Relaxed surfaces of LuRh (Pm-3m)

Miller indices refer to the conventional cell with roughly a = 3.3 Å. A slab's termination, or an adsorbate's site, needn't be the most stable one. Unless it was free, the lattice is the bulk crystal's, which may come from another functional.

A (110) slab (7 Lu and 7 Rh atoms), relaxed in r2SCAN:
14
Lattice="3.3329 0 0 0 4.7135 0 0 0 29.3804" pbc="T T F"
Lu 0 0 7.574
Rh 1.666 2.357 7.798
Rh 1.666 0 9.949
Lu 0 2.357 9.97
Lu 0 0 12.32
Rh 1.666 2.357 12.351
Rh 1.666 0 14.69
Lu 0 2.357 14.69
Rh 1.666 2.357 17.029
Lu 0 0 17.06
Rh 1.666 0 19.431
Lu 0 2.357 19.411
Rh 1.666 2.357 21.583
Lu 0 0 21.806

A (211) slab (12 Lu and 12 Rh atoms), relaxed in r2SCAN:
24
Lattice="4.7135 0 0 0 5.7728 0 0 0 30.2073" pbc="T T F"
Lu 0 0.056 7.672
Rh 0 2.976 7.911
Lu 2.357 3.743 8.907
Rh 2.357 0.855 9.001
Rh 0 4.824 10.322
Lu 0 1.921 10.378
Rh 2.357 2.886 11.714
Lu 2.357 5.742 11.663
Rh 0 0.949 13.073
Lu 0 3.855 13.072
Lu 2.357 1.913 14.407
Rh 2.357 4.81 14.429
Lu 0 0.011 15.8
Rh 0 2.887 15.778
Rh 2.357 0.976 17.134
Lu 2.357 3.842 17.136
Lu 0 1.955 18.544
Rh 0 4.811 18.493
Lu 2.357 0.003 19.829
Rh 2.357 2.873 19.886
Rh 0 1.069 21.207
Lu 0 3.955 21.301
Rh 2.357 4.721 22.297
Lu 2.357 1.868 22.536

A (111) slab (16 Lu and 16 Rh atoms), relaxed in r2SCAN:
32
Lattice="4.7135 0 0 0 8.164 0 0 0 30.6341" pbc="T T F"
Rh 0 0.008 8.052
Lu 2.357 6.83 8.543
Lu 0 2.674 8.566
Rh 2.357 1.387 9.575
Rh 0 5.41 9.595
Lu 2.357 4.092 10.465
Lu 0 8.143 10.591
Rh 0 2.729 11.432
Rh 2.357 6.786 11.479
Lu 2.357 1.371 12.417
Lu 0 5.424 12.414
Rh 0 0.005 13.44
Rh 2.357 4.07 13.378
Lu 2.357 6.801 14.344
Lu 0 2.72 14.356
Rh 2.357 1.364 15.322
Rh 0 5.439 15.313
Lu 0 0.002 16.29
Lu 2.357 4.083 16.279
Rh 2.357 6.798 17.194
Rh 0 2.733 17.256
Lu 2.357 1.38 18.22
Lu 0 5.432 18.217
Rh 0 0.017 19.155
Rh 2.357 4.075 19.202
Lu 2.357 6.825 20.043
Lu 0 2.711 20.169
Rh 2.357 1.394 21.039
Rh 0 5.416 21.06
Lu 2.357 4.13 22.068
Lu 0 8.138 22.091
Rh 2.357 6.795 22.582

A (221) slab (28 Lu and 28 Rh atoms), relaxed in r2SCAN:
56
Lattice="7.4527 0 0 -2.9811 8.9432 0 0 0 30.7937" pbc="T T F"
Lu 4.456 8.936 7.773
Rh 0.846 2.482 8.447
Rh -0.804 7.436 8.436
Lu 3.109 0.996 8.659
Lu 1.408 5.437 8.713
Rh 2.331 8.184 9.329
Rh 3.607 3.699 9.463
Lu 5.98 2.151 9.797
Lu 4.536 6.317 9.753
Rh 0.762 0.236 10.417
Rh -0.67 4.753 10.449
Lu 1.517 2.951 11.005
Lu 0.028 7.485 10.965
Rh 3.758 1.238 11.514
Rh 2.237 5.718 11.476
Lu 3.019 8.447 11.993
Lu 4.472 3.982 12.084
Rh 6.708 2.227 12.618
Rh -2.231 6.712 12.597
Lu 1.5 0.49 13.191
Lu 0.01 4.975 13.166
Rh 0.758 7.704 13.749
Rh 2.246 3.231 13.769
Lu 4.487 1.476 14.272
Lu 2.979 5.979 14.273
Rh 5.218 4.224 14.843
Rh 3.73 8.695 14.835
Lu -0.002 2.491 15.4
Lu -1.489 6.949 15.393
Rh 2.232 0.745 15.958
Rh 0.744 5.216 15.951
Lu 2.984 3.461 16.52
Lu 1.475 7.964 16.522
Rh 5.204 1.736 17.045
Rh 3.716 6.209 17.024
Lu 7.443 0.007 17.602
Lu 5.952 4.465 17.628
Rh 0.74 2.728 18.197
Rh -0.746 7.213 18.175
Lu 1.49 5.458 18.71
Lu 2.943 0.993 18.8
Rh 3.725 3.722 19.317
Rh 2.204 8.202 19.28
Lu 5.934 1.955 19.828
Lu 4.445 6.489 19.789
Rh -0.82 4.687 20.345
Rh 0.729 0.26 20.377
Lu 1.426 3.123 21.04
Lu -0.018 7.289 20.997
Rh 2.355 5.741 21.331
Rh 3.632 1.256 21.465
Lu 4.554 4.003 22.081
Lu 2.853 8.444 22.135
Rh 5.116 6.958 22.346
Rh 6.766 2.004 22.358
Lu 1.506 0.504 23.02
